Relaxed structures from a DFT study of gaseous ReI2; name: rhenium diiodide

They can include metastable forms and fragments. An ion may have rearranged or come apart. Learned potentials proposed many of the starting structures.

The neutral form of ReI2 (2 I and 1 Re atoms, sextet), relaxed in ωB97X-D3(BJ):
3
pbc="F F F"
Re 0 0 0
I 2.417 -0.218 0.887
I -2.417 0.218 -0.887

The cation of ReI2 (2 I and 1 Re atoms, charge +1, quintet), relaxed in ωB97X-D3(BJ):
3
pbc="F F F"
Re -0.373 0.031 0.818
I 2.057 -0.148 0.448
I -1.685 0.117 -1.266

The anion of ReI2 (2 I and 1 Re atoms, charge -1, quintet), relaxed in ωB97X-D3(BJ):
3
pbc="F F F"
Re -0.001 0 0.002
I 2.443 -0.227 0.892
I -2.442 0.228 -0.894
